Relaxed crystal structures

CaIn2S4 (I-4), relaxed in r2SCAN:
{"group": "I-4", "cell": {"a": 6.534, "c": 8.77}, "sites": [["Ca", "2a", 0, 0, 0], ["In", "2b", 0, 0, 0.5], ["In", "2c", 0, 0.5, 0.25], ["S", "8g", 0.2679, 0.2742, 0.1454]]}
